Relaxed surfaces of Hf2Mg2PdCdB6 (P3m1)

Miller indices refer to the conventional cell with roughly a = 3.1 Å, c = 17.1 Å. A slab's termination, or an adsorbate's site, needn't be the most stable one. Unless it was free, the lattice is the bulk crystal's, which may come from another functional.

A (0001) slab (6 B, 1 Cd, 2 Hf, 2 Mg and 1 Pd atoms), relaxed in r2SCAN with the first 6 atoms held:
12
Lattice="3.114 0 0 -1.557 2.6968 0 0 0 29.6482" pbc="T T F"
B 1.557 0.899 12.712
B 0 1.798 12.715
Hf 0 0 14.455
B 1.557 0.899 16.185
B 0 1.798 16.196
Mg 0 0 17.967
Mg 0 0 7.47
B 1.557 0.899 9.236
B 0 1.798 9.237
Hf 0 0 10.971
Pd 0 1.798 19.972
Cd 1.557 0.899 22.136
